Relaxed structures: In0.5625Ga0.4375As/In0.75Al0.25As0.75Sb0.25 on In0.625Al0.375As(001)

Each layer is strained to the substrate's lattice, and an alloy is one quasirandom cell.

Bulk In0.75Al0.25As0.75Sb0.25, strained in its (001) plane (4 Al, 12 As, 12 In and 4 Sb atoms), relaxed in r2SCAN+rVV10:
32
Lattice="8.3835 0 0 0 8.3835 0 0 0 12.5161" pbc="T T T"
Al 4.104 4.176 0.701
Al 4.18 0.019 0.789
In 0.099 4.076 0.783
In 8.373 0.095 0.875
As 2.21 0.029 2.258
As 6.158 0.019 2.281
As 2.235 4.165 2.282
Sb 6.182 4.183 2.308
In 2.15 6.306 3.829
In 2.161 2.08 3.858
In 6.231 2 3.984
In 6.245 6.393 3.964
As 0.046 2.081 5.405
As 0.044 6.308 5.415
As 4.143 1.983 5.539
As 4.151 6.394 5.551
In 0.081 0.009 7.013
Al 4.104 0.019 6.977
In 0.063 4.188 6.979
In 4.144 4.17 6.968
As 2.224 0.026 8.509
Sb 6.173 0.112 8.608
As 2.122 4.174 8.595
Sb 6.274 4.082 8.706
In 2.24 6.322 10.072
In 2.15 2.065 10.167
In 6.121 6.314 10.285
Al 6.236 2.068 10.386
As 8.341 2.05 11.653
Sb 0.053 6.312 11.725
As 4.226 2.076 11.852
As 4.107 6.31 11.943

A superlattice of the two layers (6 Al, 43 As, 11 Ga, 31 In and 5 Sb atoms), relaxed in r2SCAN:
96
Lattice="8.3835 0 0 0 8.3835 0 0 0 36.3549" pbc="T T T"
In 8.368 4.216 0.656
Ga 4.214 4.228 0.751
In 4.193 8.349 0.83
In 0.01 8.361 0.76
As 2.171 4.281 2.138
As 6.222 4.199 2.206
As 6.31 0.001 2.38
As 2.081 8.287 2.355
In 2.105 2.162 3.702
Ga 6.281 2.156 3.664
Ga 2.105 6.214 3.663
Ga 6.285 6.233 3.652
As 4.2 6.188 5.021
As 8.38 6.175 5.014
As 4.312 2.192 5.137
As 8.267 2.199 5.125
Ga 4.232 4.227 6.522
Ga 8.344 4.225 6.522
In 4.232 8.344 6.539
In 8.339 8.343 6.544
As 2.096 4.195 7.826
As 6.289 4.296 7.947
As 2.103 0.007 8.039
As 6.274 8.277 8.162
In 2.113 2.168 9.509
In 6.274 2.16 9.515
In 2.109 6.225 9.501
Ga 6.277 6.22 9.505
As 8.274 6.249 10.93
As 4.302 6.16 10.986
As 0.001 2.115 11.053
As 4.194 2.219 11.112
Ga 4.227 4.231 12.537
In 4.238 8.342 12.473
In 8.324 8.336 12.527
In 8.343 4.225 12.587
As 2.213 4.306 13.965
As 2.114 8.261 13.981
As 6.162 4.191 14.087
As 6.251 8.381 14.148
In 2.149 2.087 15.398
Ga 2.15 6.292 15.432
Ga 6.214 2.11 15.483
Ga 6.225 6.27 15.475
As 0.011 6.272 16.708
As 8.3 2.105 16.785
As 4.171 6.307 16.926
As 4.252 2.075 17.004
In 0.067 4.215 18.319
Al 4.123 4.21 18.285
In 8.351 8.357 18.309
Al 4.204 8.364 18.371
As 2.213 4.204 19.815
As 2.172 8.369 19.758
As 6.194 8.357 19.831
Sb 6.186 4.222 19.894
In 2.131 2.07 21.35
In 2.15 6.314 21.401
In 6.256 1.989 21.504
In 6.246 6.402 21.571
As 4.134 1.978 23.039
As 0.052 2.079 22.957
As 0.053 6.311 23
As 4.142 6.397 23.132
Al 4.099 0.038 24.527
In 4.141 4.148 24.522
In 0.064 4.182 24.546
In 0.083 0.017 24.585
As 2.229 0.035 26.072
Sb 6.165 0.122 26.17
As 2.125 4.173 26.165
Sb 6.272 4.08 26.279
In 2.239 6.33 27.641
In 2.149 2.064 27.738
In 6.12 6.323 27.86
Al 6.237 2.064 27.963
As 8.346 2.026 29.23
Sb 0.057 6.337 29.312
As 4.221 2.073 29.423
As 4.103 6.316 29.523
In 0.116 4.069 30.846
Al 4.098 4.171 30.786
Al 4.174 0.027 30.895
In 0.001 0.103 31.022
As 2.237 0.047 32.419
As 6.137 0.044 32.402
As 2.231 4.146 32.374
Sb 6.197 4.167 32.354
In 2.17 6.276 33.937
In 2.193 2.11 34.034
In 6.242 6.365 34.01
In 6.209 2.04 34.103
As 0.026 2.061 35.522
As 0.023 6.327 35.46
As 4.195 6.213 35.638
As 4.178 2.172 35.748
